Relaxed point defects in Cu2SiZnTe2Se2 (C2)

Each is one defect in a periodic cell, named by the atoms that it adds and removes. Nearby atoms may have rearranged, and its site needn't be the most stable one. Unless it was free, the lattice is the bulk crystal's, which may come from another functional.

Zn in place of one Se atom (Cu12Se11Si6Te12Zn7, charge -4), relaxed in r2SCAN+rVV10:
48
Lattice="-8.1885 5.6592 -4.0627 -8.1885 -5.6592 -4.0627 -8.1766 0 8.101" pbc="T T T"
Te -14.115 2.03 -4.463
Te -10.389 2.152 -4.425
Cu -12.199 0.312 -4.149
Cu -8.294 5.519 -4.05
Te -10.243 -4.138 -4.011
Si -16.015 0.01 -3.889
Si -8.498 0.101 -3.896
Cu -20.374 0.1 -3.731
Cu -5.958 -2.178 -2.75
Se -12.284 -1.161 -2.124
Zn -14.165 3.083 -2.122
Cu -10.278 3.16 -2.097
Se -16.553 -1.481 -1.978
Se -8.085 -1.325 -1.95
Zn -6.122 2.972 -2.044
Zn -10.166 -2.569 -1.938
Cu -14.335 -2.443 -1.942
Se -8.147 4.346 -1.909
Se -12.237 4.537 -1.731
Zn -4.185 -1.671 -1.273
Si -12.272 0.018 -0.119
Te -18.389 1.374 -0.146
Te -10.237 1.505 -0.13
Te -14.269 -4.114 -0.024
Cu -16.324 -0.185 0.035
Si -20.458 -0.022 0.015
Te -14.353 1.45 -0.043
Te -10.069 -4.189 0.075
Cu -8.136 0.019 0.074
Te -6.124 1.598 0.178
Si -4.116 0.019 0.274
Se -12.236 -1.249 1.817
Se -16.387 4.285 1.874
Cu -18.417 -2.669 2
Cu -10.179 -2.552 2.01
Zn -14.331 -2.541 2.041
Se -20.414 -1.265 1.991
Se -16.411 -1.333 2.142
Zn -10.336 2.827 2.149
Cu -14.375 2.881 2.091
Se -8.142 -1.255 2.164
Se -12.363 4.265 2.204
Te -14.377 -4.304 3.999
Si -8.116 0.047 4.103
Te -14.267 1.273 4.077
Te -10.373 1.234 4.201
Cu -12.362 -0.512 4.594
Zn -10.582 -2.109 5.319

Zn in place of one Se atom (Cu12Se11Si6Te12Zn7, charge -3, atomic moments summing to 0.6 μB), relaxed in r2SCAN+rVV10:
48
Lattice="-8.1885 5.6592 -4.0627 -8.1885 -5.6592 -4.0627 -8.1766 0 8.101" pbc="T T T"
Te -14.07 2.088 -4.473
Te -10.215 1.86 -4.311
Cu -12.24 0.272 -4.137
Te -10.22 -4.134 -4.01
Si -8.318 0.138 -4.018
Cu -8.292 5.506 -4.039
Si -16.014 0.018 -3.889
Cu -20.366 0.122 -3.745
Cu -6.048 -2.188 -2.751
Se -12.335 -1.176 -2.102
Se -8.166 -1.21 -2.08
Zn -14.153 3.113 -2.119
Cu -10.242 3.101 -2.08
Zn -10.226 -2.553 -1.962
Cu -14.373 -2.483 -1.958
Se -16.555 -1.473 -1.982
Zn -6.14 2.981 -2.022
Se -8.158 4.339 -1.906
Se -12.182 4.516 -1.729
Zn -4.264 -1.58 -1.341
Si -12.295 0.017 -0.101
Te -18.416 1.404 -0.145
Te -14.365 1.463 -0.054
Te -10.253 1.491 -0.09
Te -14.291 -4.109 -0.006
Cu -16.362 -0.138 0.006
Si -20.47 -0.011 0.013
Te -10.055 -4.151 0.066
Cu -8.153 0.026 0.062
Te -6.111 1.553 0.165
Si -4.064 0.007 0.294
Se -12.255 -1.26 1.836
Se -16.373 4.28 1.897
Cu -18.459 -2.654 2.017
Cu -10.186 -2.539 2.01
Se -20.446 -1.259 1.989
Zn -14.345 -2.535 2.07
Se -16.447 -1.281 2.14
Cu -14.345 2.914 2.061
Se -8.14 -1.255 2.168
Zn -10.333 2.826 2.175
Se -12.343 4.287 2.196
Te -14.396 -4.308 4.001
Te -14.208 1.312 4.045
Si -8.123 0.033 4.114
Te -10.363 1.232 4.224
Cu -12.34 -0.577 4.532
Zn -10.544 -2.173 5.457

Zn in place of one Te atom (Cu12Se12Si6Te11Zn7, charge -2), relaxed in r2SCAN+rVV10:
48
Lattice="-8.1885 5.6592 -4.0627 -8.1885 -5.6592 -4.0627 -8.1766 0 8.101" pbc="T T T"
Te -14.341 1.587 -4.488
Te -10.15 -4.246 -4.157
Si -16.35 0.036 -4.15
Cu -12.319 0.009 -4.169
Te -10.307 1.594 -4.082
Cu -6.231 -2.484 -2.592
Se -16.284 -1.25 -2.193
Se -8.229 -1.187 -2.183
Zn -14.298 3.032 -2.247
Zn -10.245 -2.617 -2.13
Se -12.299 -1.251 -2.059
Cu -10.277 3.186 -2.11
Se -12.308 4.466 -2.124
Se -4.17 -1.263 -1.993
Zn -6.04 3.018 -1.992
Se -8.172 4.312 -1.964
Cu -14.26 -2.66 -1.837
Te -10.199 1.565 -0.162
Cu -16.308 0.006 -0.053
Si -12.218 0.019 -0.058
Te -18.4 1.417 -0.119
Te -14.278 1.505 -0.118
Cu -12.357 -5.594 0.018
Te -10.223 -4.153 0.002
Si -20.59 0.041 -0.018
Cu -8.213 0.004 -0.024
Si -4.1 0.082 -0.032
Te -6.171 1.511 0.123
Te -14.368 -4.044 0.306
Se -20.332 -1.363 1.907
Se -12.299 -1.334 1.864
Zn -18.448 3.072 1.858
Cu -14.259 3.059 1.894
Se -16.339 4.331 1.857
Cu -18.306 -2.642 1.99
Cu -10.235 -2.569 2.034
Zn -10.181 3.066 1.966
Se -8.178 -1.272 2.064
Se -16.366 -1.212 2.092
Se -12.244 4.359 2.063
Zn -14.304 -2.363 3.036
Cu -12.312 -0.04 3.947
Te -14.344 1.539 3.939
Si -8.106 0.047 4.029
Si -16.451 0.125 3.977
Te -10.207 1.461 4.031
Cu -16.387 5.489 4.014
Zn -14.487 -4.513 4.164

Zn in place of one Te atom (Cu12Se12Si6Te11Zn7, charge -4), loosely relaxed in r2SCAN+rVV10:
48
Lattice="-8.1885 5.6592 -4.0627 -8.1885 -5.6592 -4.0627 -8.1766 0 8.101" pbc="T T T"
Cu -16.517 -0.061 -7.768
Te -14.307 1.517 -4.562
Cu -12.307 -0.062 -4.19
Te -10.228 -4.159 -4.115
Si -16.333 0.022 -4.071
Te -10.321 1.552 -4.091
Cu -6.197 -2.446 -2.736
Zn -14.489 3.071 -2.423
Se -8.232 -1.198 -2.312
Cu -10.363 3.235 -2.177
Se -12.418 4.46 -2.16
Zn -10.282 -2.571 -2.053
Se -16.268 -1.228 -2.092
Se -4.162 -1.261 -1.975
Se -12.33 -1.209 -2
Zn -6 3.037 -2.015
Se -8.192 4.233 -1.814
Cu -14.259 -2.687 -1.722
Cu -8.261 0.134 -0.358
Te -10.264 1.663 -0.182
Te -18.425 1.565 -0.138
Te -14.344 1.681 -0.131
Te -10.267 -4.282 -0.048
Si -20.57 0.054 -0.009
Cu -16.341 0.12 -0.034
Si -12.294 0.131 -0.03
Si -4.151 0.107 -0.027
Te -6.201 1.57 0.132
Te -14.324 -4.052 0.451
Se -8.294 -1.296 1.485
Cu -18.216 -2.72 1.9
Cu -10.253 -2.578 1.865
Se -20.258 -1.396 1.869
Se -12.278 -1.236 1.857
Zn -18.345 3.143 1.934
Se -16.338 -1.204 2.002
Cu -14.322 3.123 1.994
Zn -10.123 2.972 2.083
Se -12.196 4.312 2.126
Se -16.333 4.411 2.372
Zn -14.258 -2.511 2.857
Si -16.429 0.118 3.888
Cu -12.182 0.002 3.982
Te -9.982 1.298 4.041
Te -14.287 1.488 3.959
Si -7.847 -0.423 4.106
Cu -4.221 -0.009 4.127
Zn -14.502 -4.552 4.22

Zn in place of one Te atom (Cu12Se12Si6Te11Zn7, charge -1, atomic moments summing to 0.6 μB), relaxed in r2SCAN+rVV10:
48
Lattice="-8.1885 5.6592 -4.0627 -8.1885 -5.6592 -4.0627 -8.1766 0 8.101" pbc="T T T"
Te -14.345 1.597 -4.495
Te -10.175 -4.192 -4.152
Cu -12.326 0.018 -4.16
Si -16.346 0.046 -4.15
Te -10.312 1.59 -4.064
Cu -8.25 5.487 -4.089
Cu -6.203 -2.469 -2.631
Zn -14.283 3.036 -2.251
Se -16.288 -1.256 -2.2
Se -8.212 -1.189 -2.177
Zn -10.234 -2.601 -2.081
Cu -10.252 3.159 -2.078
Se -12.28 4.451 -2.121
Se -4.152 -1.26 -1.993
Se -12.303 -1.248 -2.043
Zn -6.044 3.001 -1.98
Se -8.151 4.329 -1.974
Cu -14.268 -2.651 -1.83
Cu -16.379 0.027 -0.073
Si -12.26 0.033 -0.073
Te -18.506 1.437 -0.12
Te -14.313 1.507 -0.12
Te -10.22 1.522 -0.137
Cu -12.363 -5.602 0.014
Te -10.231 -4.17 0.006
Si -20.617 -0.054 -0.028
Cu -8.19 0.003 -0.022
Si -4.084 0.053 -0.026
Te -6.135 1.5 0.14
Te -14.356 -4.041 0.308
Se -12.244 -1.312 1.831
Se -20.341 -1.369 1.922
Cu -14.267 3.042 1.906
Zn -18.44 3.055 1.883
Se -16.325 4.332 1.872
Cu -18.299 -2.624 1.968
Cu -10.187 -2.578 2.014
Zn -10.167 3.044 1.977
Se -12.241 4.323 2.049
Se -8.157 -1.269 2.079
Se -16.38 -1.183 2.078
Zn -14.308 -2.301 2.971
Cu -12.319 -0.044 3.938
Si -16.459 0.128 3.988
Si -8.104 0.055 4.038
Te -14.347 1.53 3.951
Te -10.212 1.455 4.042
Zn -14.436 -4.471 4.112

Zn in place of one Si atom (Cu12Se12Si5Te12Zn7, charge -2), relaxed in r2SCAN+rVV10:
48
Lattice="-8.1885 5.6592 -4.0627 -8.1885 -5.6592 -4.0627 -8.1766 0 8.101" pbc="T T T"
Cu -8.191 -5.628 -4.063
Te -10.249 -4.114 -4.125
Si -16.377 0.038 -4.086
Te -14.321 1.467 -4.111
Cu -12.243 0.022 -4.033
Te -10.261 1.565 -3.999
Se -16.347 -1.272 -2.153
Zn -6.092 3.071 -2.096
Se -12.293 4.424 -2.143
Cu -14.302 -2.553 -2.036
Zn -10.142 -2.568 -1.999
Cu -6.146 -2.573 -1.987
Se -8.144 -1.288 -2.017
Se -4.147 -1.225 -1.968
Zn -14.325 3.048 -2.05
Cu -10.259 3.134 -2.038
Se -8.208 4.402 -1.956
Se -12.274 -1.265 -1.94
Te -14.311 -4.172 -0.086
Te -18.406 1.546 -0.064
Te -10.235 1.528 -0.073
Te -10.243 -4.178 0.04
Cu -16.373 -0.016 -0.046
Cu -8.185 -0.006 0.014
Si -20.44 0.065 -0.015
Si -12.28 0.052 -0.013
Si -4.107 0.07 -0.024
Te -14.33 1.519 0.045
Te -6.146 1.542 0.028
Cu -12.278 5.643 -0.017
Se -12.279 -1.278 1.904
Se -20.4 -1.227 1.927
Se -16.351 4.399 1.922
Cu -18.4 -2.58 1.958
Zn -14.394 -2.59 1.973
Cu -10.238 -2.556 2.005
Se -16.397 -1.311 1.958
Cu -14.3 3.132 2.023
Zn -10.225 3.051 2.03
Se -8.204 -1.262 2.108
Zn -18.454 3.069 2.073
Se -12.266 4.423 2.101
Zn -16.372 0.013 4.015
Cu -12.321 0.02 4.006
Te -14.3 1.567 3.971
Te -14.301 -4.129 4.088
Si -8.177 0.038 4.052
Te -10.241 1.454 4.071

Si in place of one Se atom (Cu12Se11Si7Te12Zn6, charge -1, atomic moments summing to 0.6 μB), relaxed in r2SCAN+rVV10:
48
Lattice="-8.1885 5.6592 -4.0627 -8.1885 -5.6592 -4.0627 -8.1766 0 8.101" pbc="T T T"
Te -14.316 1.59 -4.196
Te -10.264 -4.165 -4.099
Si -16.349 0.069 -4.073
Cu -12.252 0.075 -4.097
Si -8.217 0.067 -4.06
Te -10.204 1.587 -4.087
Zn -10.271 -2.598 -2.055
Cu -6.15 -2.427 -2.096
Se -16.364 -1.256 -2.132
Se -8.23 -1.243 -2.121
Zn -14.271 3.077 -2.058
Se -12.242 4.429 -2.079
Cu -14.333 -2.531 -2.02
Si -4.197 -1.3 -2.007
Se -12.317 -1.22 -2.01
Zn -6.139 3.04 -1.996
Cu -10.23 3.1 -2.045
Se -8.196 4.405 -1.947
Te -14.314 -4.123 -0.066
Si -4.115 -0.044 -0.065
Si -12.273 0.054 -0.055
Te -10.228 1.52 -0.069
Cu -12.26 -5.635 0.02
Cu -16.373 -0.01 -0.014
Cu -8.164 0.027 0.002
Si -20.443 0.066 -0.01
Te -18.4 1.516 -0.038
Te -14.327 1.498 0.016
Te -10.214 -4.123 0.052
Te -6.125 1.526 0.09
Se -20.437 -1.259 1.919
Se -12.249 -1.257 1.877
Se -16.279 4.369 1.902
Cu -18.409 -2.574 2.038
Zn -14.317 -2.592 2.039
Cu -14.258 3.069 2.013
Zn -18.49 3.286 1.962
Cu -10.215 -2.562 2.055
Se -16.39 -1.257 2.105
Se -8.183 -1.251 2.11
Zn -10.219 3.035 2.055
Se -12.268 4.408 2.115
Te -14.312 1.497 3.994
Te -14.338 -4.176 4.09
Cu -12.308 -0.127 4.085
Si -8.154 0.042 4.059
Te -10.25 1.456 4.13
Cu -8.202 -0.01 8.074

Si in place of one Cu atom (Cu11Se12Si7Te12Zn6, charge +3), loosely relaxed in r2SCAN+rVV10:
48
Lattice="-8.1885 5.6592 -4.0627 -8.1885 -5.6592 -4.0627 -8.1766 0 8.101" pbc="T T T"
Te -10.197 -4.105 -4.16
Te -14.379 1.494 -4.174
Te -10.262 1.536 -4.089
Cu -12.325 0.017 -4.033
Si -8.116 0.012 -4.019
Si -16.453 0.085 -3.975
Se -16.321 -1.253 -2.097
Se -8.186 -1.258 -2.091
Se -12.192 4.352 -2.109
Zn -10.226 -2.623 -2.028
Cu -14.301 -2.54 -2.023
Cu -6.163 -2.54 -2.041
Se -12.278 -1.257 -1.982
Se -4.152 -1.244 -1.984
Zn -14.398 2.969 -2.044
Si -10.239 3.012 -2.034
Zn -6.058 2.971 -2.034
Se -8.283 4.361 -2.004
Te -14.301 -4.152 -0.091
Si -4.024 0.102 -0.11
Cu -16.377 0.007 0.023
Si -12.356 0.001 -0.045
Cu -8.154 0.016 -0.028
Si -20.478 0.081 0.007
Te -18.416 1.523 -0.043
Te -10.222 1.53 0.026
Cu -12.284 5.624 0.035
Te -10.291 -4.134 0.074
Te -14.34 1.515 0.069
Te -6.105 1.498 0.091
Se -12.247 -1.258 1.903
Zn -18.414 3.212 1.911
Se -16.326 4.424 1.877
Zn -14.331 -2.615 2.008
Cu -18.429 -2.525 1.966
Se -20.452 -1.227 1.95
Cu -14.325 3.132 2.019
Cu -10.221 -2.541 2.059
Se -16.406 -1.239 2.124
Se -8.196 -1.245 2.064
Zn -10.23 3.203 2.133
Se -12.319 4.418 2.143
Cu -12.274 0.002 4.008
Si -8.167 0.071 4.006
Te -14.305 1.522 3.953
Te -14.347 -4.146 4.106
Te -10.231 1.503 4.071
Cu -8.191 -0.009 8.055

Si in place of one Cu atom (Cu11Se12Si7Te12Zn6, charge +2, atomic moments summing to 0.6 μB), relaxed in r2SCAN+rVV10:
48
Lattice="-8.1885 5.6592 -4.0627 -8.1885 -5.6592 -4.0627 -8.1766 0 8.101" pbc="T T T"
Te -10.221 -4.164 -4.132
Te -14.343 1.531 -4.14
Te -10.238 1.495 -4.072
Cu -8.181 5.637 -4.057
Cu -12.319 0.011 -4.022
Si -8.122 0.007 -4.026
Si -16.372 0.071 -4.01
Se -8.174 -1.284 -2.103
Se -16.329 -1.249 -2.103
Si -10.241 3.174 -2.078
Se -12.441 4.41 -2.114
Zn -10.225 -2.638 -2.028
Cu -6.142 -2.554 -2.049
Cu -14.318 -2.548 -2.023
Se -12.288 -1.279 -1.978
Se -4.138 -1.249 -1.96
Zn -14.507 3.012 -2.041
Zn -5.959 2.998 -2.035
Se -8.043 4.395 -1.94
Te -14.326 -4.143 -0.079
Si -12.355 0.019 -0.058
Cu -8.163 0.021 -0.056
Te -18.41 1.535 -0.06
Te -10.238 1.526 -0.053
Cu -16.386 0.002 0.026
Si -20.452 0.07 0
Si -4.1 0.075 -0.049
Cu -12.305 5.643 0.03
Te -10.256 -4.177 0.059
Te -14.355 1.521 0.056
Te -6.134 1.526 0.062
Se -12.267 -1.243 1.895
Se -16.337 4.423 1.895
Cu -18.384 -2.57 1.999
Zn -14.321 -2.611 2.01
Cu -10.268 -2.557 2.029
Se -20.37 -1.218 1.951
Cu -14.325 3.134 2.018
Zn -18.41 3.161 1.959
Se -16.385 -1.255 2.12
Se -8.284 -1.212 2.063
Zn -10.218 3.14 2.065
Se -12.302 4.407 2.131
Cu -12.278 -0.001 4.024
Si -8.193 0.07 4.021
Te -14.306 1.522 3.961
Te -14.325 -4.153 4.095
Te -10.245 1.516 4.077

Zn in place of one Cu atom (Cu23Se24Si12Te24Zn13, charge +1), relaxed in r2SCAN+rVV10:
96
Lattice="-12.2768 5.6592 -0.0122 -0.0079 11.3185 -8.1092 -0.0079 -11.3185 -8.1092" pbc="T T T"
Cu -0.025 0.009 -16.202
Se -8.175 4.4 -14.287
Zn -10.246 3.067 -14.184
Cu -6.161 3.103 -14.202
Zn -2.061 3.055 -14.194
Se -0.041 -1.255 -14.097
Se -4.136 4.395 -14.115
Cu -0.014 -5.657 -12.159
Te -2.057 -4.144 -12.229
Si -8.198 0.048 -12.175
Cu -4.108 0.004 -12.173
Si -0.012 0.062 -12.171
Te -6.149 1.516 -12.229
Cu -8.212 5.65 -12.17
Si -4.145 5.684 -12.178
Te -10.24 7.183 -12.219
Te -10.247 1.51 -12.113
Te -2.065 1.519 -12.105
Te -6.167 7.172 -12.103
Cu -6.155 -2.554 -10.15
Zn -2.052 -2.547 -10.193
Se -8.171 -1.26 -10.238
Cu -10.228 3.108 -10.157
Se -12.249 4.405 -10.247
Se -4.078 4.401 -10.235
Se -8.17 10.056 -10.231
Zn -10.239 -2.596 -10.131
Se -4.139 -1.259 -10.06
Zn -6.153 3.052 -10.147
Cu -2.049 3.122 -10.147
Se -8.217 4.399 -10.054
Zn -10.242 8.723 -10.131
Cu -6.153 8.765 -10.14
Zn -2.058 8.765 -10.079
Se -0.038 -6.912 -10.039
Se -0.032 4.409 -10.042
Se -4.138 10.062 -10.039
Te -2.058 -9.797 -8.172
Te -6.153 -4.138 -8.181
Te -10.221 1.518 -8.186
Te -2.039 1.533 -8.174
Te -6.145 7.174 -8.175
Te -10.235 12.838 -8.162
Cu -4.13 -5.665 -8.108
Si -8.2 -5.614 -8.112
Te -2.055 -4.178 -8.134
Te -10.245 -4.144 -8.054
Si -12.242 0.025 -8.106
Cu -8.181 -0.01 -8.121
Si -4.084 0.071 -8.15
Te -6.141 1.511 -8.054
Cu -12.279 5.671 -8.147
Si -8.191 5.708 -8.119
Cu -4.106 5.661 -8.114
Te -10.238 7.177 -8.05
Cu -8.203 11.309 -8.112
Si -12.282 11.374 -8.114
Si -4.108 11.375 -8.099
Te -6.16 12.828 -8.056
Te -2.062 7.173 -8.042
Se -12.251 -1.266 -6.17
Se -4.103 -1.23 -6.169
Se -8.161 4.402 -6.179
Se -12.257 10.06 -6.181
Se -4.081 10.057 -6.173
Cu -10.222 -2.555 -6.084
Zn -6.171 -2.627 -6.088
Zn -2.05 -2.588 -6.083
Zn -10.196 3.033 -6.086
Cu -6.141 3.106 -6.089
Zn -2.057 3.081 -6.085
Zn -6.149 8.713 -6.089
Cu -10.236 8.768 -6.08
Cu -2.055 8.779 -6.082
Se -8.211 -1.254 -6
Se -12.272 4.429 -6.004
Se -4.131 4.406 -5.996
Se -8.218 10.056 -5.998
Cu -12.246 -0.004 -4.064
Si -8.182 0.043 -4.055
Te -6.141 1.517 -4.118
Cu -8.193 5.652 -4.058
Si -4.103 5.712 -4.056
Te -10.235 7.172 -4.116
Te -2.047 -4.178 -4.031
Cu -4.099 0.013 -4.022
Si -0.017 0.073 -4.01
Te -10.225 1.523 -3.988
Te -2.063 1.533 -3.995
Te -6.152 7.172 -4.003
Se -12.245 4.401 -2.112
Se -4.078 4.402 -2.119
Cu -10.223 3.11 -2.015
Zn -6.144 3.051 -2.027
Cu -2.053 3.122 -2.023
Se -8.209 4.403 -1.941

Si in place of one Zn atom (Cu24Se24Si13Te24Zn11, charge +2), relaxed in r2SCAN+rVV10:
96
Lattice="-12.2768 5.6592 -0.0122 -0.0079 11.3185 -8.1092 -0.0079 -11.3185 -8.1092" pbc="T T T"
Se -8.128 4.404 -14.287
Si -2.057 3.015 -14.192
Zn -10.198 3.053 -14.203
Cu -6.114 3.084 -14.227
Se -0.023 -1.258 -14.119
Se -4.037 4.346 -14.127
Te -2.061 -4.141 -12.226
Si -8.2 0.047 -12.176
Cu -4.122 0.022 -12.177
Te -6.156 1.533 -12.227
Cu -8.174 5.636 -12.157
Si -12.22 5.674 -12.196
Te -10.211 7.17 -12.202
Te -10.246 1.518 -12.109
Te -2.061 1.55 -12.095
Cu -0.04 5.63 -12.123
Si -4.056 5.728 -12.084
Te -6.127 7.151 -12.123
Zn -10.215 -2.587 -10.16
Zn -2.075 -2.589 -10.158
Se -8.148 -1.258 -10.24
Se -12.284 4.42 -10.238
Se -4.082 4.388 -10.2
Se -8.158 10.043 -10.238
Se -0.035 -6.921 -10.076
Cu -6.126 -2.559 -10.147
Se -4.124 -1.234 -10.075
Cu -10.257 3.102 -10.132
Zn -6.172 3.05 -10.134
Cu -2.052 3.129 -10.117
Zn -10.232 8.714 -10.101
Zn -2.044 8.726 -10.117
Cu -6.13 8.762 -10.146
Se -8.24 4.392 -10.035
Se -0.026 4.394 -10.018
Se -4.109 10.079 -10.043
Te -2.044 -9.764 -8.183
Si -0.058 -5.587 -8.187
Te -6.113 -4.166 -8.179
Te -10.262 1.487 -8.156
Te -2.05 1.511 -8.169
Te -6.143 7.171 -8.175
Te -10.239 12.833 -8.185
Cu -4.075 -5.694 -8.138
Cu -12.257 -5.626 -8.11
Si -8.174 -5.617 -8.124
Te -10.213 -4.123 -8.066
Te -2.082 -4.116 -8.053
Cu -8.203 -0.014 -8.119
Cu -0.013 -0.006 -8.084
Si -4.114 0.058 -8.121
Si -8.2 5.709 -8.101
Cu -4.107 5.664 -8.091
Si -0.011 5.716 -8.084
Cu -8.215 11.298 -8.118
Si -4.161 11.336 -8.086
Te -6.17 12.83 -8.081
Te -6.166 1.513 -8.05
Te -10.252 7.168 -8.033
Te -2.063 7.173 -8.049
Se -4.099 -1.258 -6.189
Se -8.17 4.395 -6.173
Se -12.256 10.055 -6.176
Se -4.057 10.053 -6.159
Se -0.074 -6.97 -6.143
Cu -10.272 -2.578 -6.059
Zn -6.17 -2.596 -6.111
Cu -2.067 -2.524 -6.082
Zn -10.24 3.069 -6.071
Cu -6.155 3.106 -6.088
Zn -2.058 3.084 -6.085
Zn -6.153 8.703 -6.081
Cu -10.235 8.771 -6.077
Cu -2.033 8.765 -6.086
Se -8.261 -1.267 -6.001
Se -0.041 -1.26 -5.965
Se -4.139 4.396 -5.997
Se -8.213 10.06 -5.999
Te -2.028 -4.119 -4.113
Si -8.207 0.041 -4.059
Cu -4.113 -0.001 -4.068
Te -6.157 1.502 -4.13
Cu -8.203 5.647 -4.06
Si -4.106 5.716 -4.075
Cu -0.008 5.672 -4.075
Te -10.235 7.175 -4.118
Si -0.012 0.064 -4.04
Te -10.271 1.491 -4.008
Te -2.072 1.518 -3.998
Te -6.156 7.164 -3.997
Zn -6.158 3.064 -2.066
Cu -2.052 3.135 -2.052
Se -12.264 4.425 -2.102
Se -4.085 4.394 -2.142
Cu -10.259 3.099 -2.047
Se -8.233 4.391 -1.946

Cu in place of one Zn atom (Cu25Se24Si12Te24Zn11, charge -1), relaxed in r2SCAN+rVV10:
96
Lattice="-12.2768 5.6592 -0.0122 -0.0079 11.3185 -8.1092 -0.0079 -11.3185 -8.1092" pbc="T T T"
Se -8.171 4.404 -14.292
Zn -10.252 3.086 -14.191
Cu -6.133 3.131 -14.195
Cu -2.049 3.117 -14.192
Se -0.038 -1.24 -14.091
Se -4.098 4.373 -14.095
Te -2.054 -4.135 -12.225
Cu -12.285 0.006 -12.158
Cu -4.072 0.013 -12.165
Si -8.19 0.057 -12.166
Te -6.137 1.515 -12.235
Te -2.06 1.56 -12.192
Cu -8.21 5.666 -12.174
Si -4.113 5.692 -12.203
Te -10.252 7.177 -12.238
Si -0.054 0.08 -12.147
Te -10.239 1.525 -12.113
Te -6.157 7.176 -12.112
Se -8.168 -1.26 -10.231
Cu -2.053 3.087 -10.183
Se -12.254 4.401 -10.23
Se -4.073 4.407 -10.237
Zn -10.245 8.732 -10.171
Se -8.168 10.067 -10.236
Zn -10.251 -2.589 -10.121
Zn -2.048 -2.597 -10.127
Cu -6.14 -2.549 -10.141
Cu -10.233 3.112 -10.14
Zn -6.138 3.061 -10.15
Se -8.213 4.404 -10.055
Se -0.043 4.409 -10.057
Zn -2.063 8.728 -10.15
Cu -6.146 8.768 -10.149
Se -4.133 10.062 -10.056
Se -0.038 -6.907 -10.032
Se -4.123 -1.252 -10.048
Te -6.139 -4.143 -8.172
Te -10.231 1.528 -8.17
Te -2.051 1.529 -8.181
Te -6.144 7.181 -8.175
Te -10.233 12.843 -8.165
Cu -0.039 -11.295 -8.107
Te -2.053 -9.755 -8.087
Cu -4.103 -5.673 -8.07
Si -8.196 -5.6 -8.114
Si -12.272 0.038 -8.078
Cu -8.192 0.006 -8.115
Si -4.092 0.051 -8.11
Te -6.142 1.517 -8.06
Cu -12.281 5.678 -8.124
Si -8.19 5.713 -8.12
Cu -4.095 5.669 -8.119
Te -10.231 7.191 -8.068
Te -2.05 7.186 -8.053
Cu -8.179 11.331 -8.117
Si -12.283 11.37 -8.128
Si -4.055 11.396 -8.123
Te -6.132 12.838 -8.051
Te -10.248 -4.141 -8.043
Te -2.052 -4.149 -8.048
Se -12.278 -1.283 -6.19
Se -4.066 -1.256 -6.172
Se -8.159 4.406 -6.179
Se -12.255 10.068 -6.182
Se -4.073 10.068 -6.184
Zn -6.142 -2.605 -6.084
Cu -10.236 -2.523 -6.089
Cu -2.041 -2.549 -6.083
Zn -10.236 3.071 -6.088
Cu -6.135 3.11 -6.092
Zn -2.051 3.06 -6.085
Zn -6.135 8.732 -6.093
Cu -10.227 8.773 -6.088
Cu -2.046 8.785 -6.085
Se -8.205 -1.251 -5.998
Se -0.029 -1.241 -5.994
Se -4.119 4.411 -5.996
Se -8.213 10.068 -5.998
Te -2.053 -4.148 -4.116
Cu -12.278 -0.006 -4.104
Cu -4.089 0.007 -4.056
Si -8.184 0.058 -4.063
Te -6.135 1.525 -4.117
Cu -8.185 5.668 -4.059
Te -10.231 7.187 -4.111
Si -0.003 0.056 -4.049
Te -10.234 1.521 -4.003
Te -2.046 1.527 -3.987
Si -4.089 5.708 -4.047
Te -6.138 7.182 -4.006
Se -12.252 4.407 -2.127
Se -4.06 4.403 -2.112
Cu -10.228 3.112 -2.031
Zn -6.134 3.063 -2.02
Cu -2.045 3.086 -1.99
Se -8.208 4.407 -1.944
